Relaxed surfaces of AgCuIn2Se4 (I-4)

Miller indices refer to the conventional cell with roughly a = 6.0 Å, c = 11.9 Å. A slab's termination, or an adsorbate's site, needn't be the most stable one. Unless it was free, the lattice is the bulk crystal's, which may come from another functional.

A (101) slab (3 Ag, 3 Cu, 6 In and 12 Se atoms), relaxed in r2SCAN+rVV10 with the first 10 atoms held:
24
Lattice="5.911 0 0 -2.9555 6.6126 0 0 0 29.6329" pbc="T T F"
Cu 2.956 0.004 11.857
Se 1.382 4.743 12.488
In 0 2.65 13.179
Se 1.554 0.633 13.717
In 2.956 5.295 14.501
Se -1.382 3.354 15.269
Ag 2.956 1.329 15.823
Se 1.401 5.839 16.532
Cu 0 3.974 17.145
Se 1.382 2.101 17.776
Se 4.409 0.65 7.229
Se 1.541 3.162 8.186
In 0.397 5.402 8.516
In -0.004 1.341 9.18
Se -1.517 5.919 10.116
Ag 2.734 3.818 10.401
Se 4.353 1.881 11.237
In -0.014 0.031 18.469
Se -1.463 4.573 18.983
In 2.861 2.649 19.887
Se 4.404 0.592 20.535
Ag 0.3 4.683 20.811
Cu 0.129 1.93 21.387
Se 1.823 3.182 22.176

A (101) slab (3 Ag, 3 Cu, 6 In and 12 Se atoms), relaxed in r2SCAN+rVV10 with the first 10 atoms held:
24
Lattice="5.911 0 0 -2.9555 6.6126 0 0 0 29.7089" pbc="T T F"
Se -1.382 5.996 11.933
Ag 2.956 3.971 12.488
Se 4.357 1.869 13.196
Cu 2.956 0.004 13.81
Se 1.382 4.743 14.44
In 0 2.65 15.132
Se 1.554 0.633 15.669
In 2.956 5.295 16.454
Se -1.382 3.354 17.221
Ag 2.956 1.329 17.776
Se -1.212 4.399 7.581
Ag 2.929 5.996 8.173
Cu 3.265 3.202 8.95
Se 4.197 0.886 9.188
In -0.135 5.295 9.736
Se 1.47 3.322 10.429
In -0.021 1.288 11.162
Se 1.436 5.84 18.48
Cu -0.107 4.096 19.149
Se 1.233 2.103 19.633
In 2.979 6.513 20.495
In 3.369 2.468 20.993
Se -1.253 4.663 21.168
Se 4.289 0.561 22.338

A (110) slab (3 Ag, 3 Cu, 6 In and 12 Se atoms), relaxed in r2SCAN+rVV10 with the first 8 atoms held:
24
Lattice="7.243 0 0 -2.419 6.8271 0 0 0 24.9845" pbc="T T F"
Se 2.491 0.815 11.38
Ag 0 0 11.502
In 2.412 3.414 11.502
Se 4.887 4.207 11.623
In 3.622 0 13.591
Se 6.036 1.002 13.605
Cu -1.21 3.414 13.591
Se 1.065 4.217 13.578
Se 2.612 0.698 7.052
Se 4.935 4.183 7.267
In -1.943 6.624 7.948
Ag 2.674 3.048 7.992
Cu 3.37 0.118 9.214
Se 5.808 0.73 9.385
In 6.035 3.322 9.436
Se 1.145 4.466 9.482
Se 4.727 4.174 15.492
Se 2.428 0.905 15.729
In 4.823 6.762 15.679
Ag 2.088 3.631 15.982
Cu 1.461 6.496 17.142
In -0.8 3.248 17.19
Se 5.937 0.759 17.772
Se 1.135 4.471 18.236

A (102) slab (5 Ag, 5 Cu, 10 In and 20 Se atoms), relaxed in r2SCAN+rVV10 with the first 8 atoms held:
40
Lattice="5.911 0 0 0 16.725 0 0 0 23.0045" pbc="T T F"
Se 1.554 2.101 11.381
In 0 0.003 11.509
In 0 4.184 11.509
Se 1.382 6.389 11.515
Cu 0 8.366 11.509
Se 1.401 10.329 11.516
Ag 0 12.547 11.509
Se 1.573 14.643 11.623
Se 1.409 6.253 6.914
Se 1.867 2.113 7.074
Se 1.531 14.465 7.181
Se 1.538 10.463 7.304
Ag 0.571 0.039 7.89
In 0.49 4.013 7.872
Cu 0.554 12.502 7.936
In 0.396 8.299 8.04
Ag 2.708 6.153 9.224
Cu 2.753 2.012 9.271
Se 4.543 12.608 9.296
In 2.897 14.689 9.286
Se 4.349 0.14 9.417
Se 4.343 4.026 9.405
In 3.014 10.56 9.457
Se 4.351 8.275 9.647
Se 4.532 8.299 13.497
Se 4.161 12.716 13.495
In 2.983 10.332 13.615
Se 4.313 16.719 13.592
Se 4.513 4.081 13.685
In 2.931 6.189 13.708
Cu 2.838 14.773 13.686
Ag 2.56 2.178 13.855
In 0.41 12.71 14.826
Cu 0.507 4.169 15.118
In 0.397 0.235 15.19
Ag 0.571 8.249 15.218
Se 1.535 10.611 15.752
Se 1.624 14.745 15.773
Se 1.66 6.069 15.886
Se 1.401 2.278 16.172
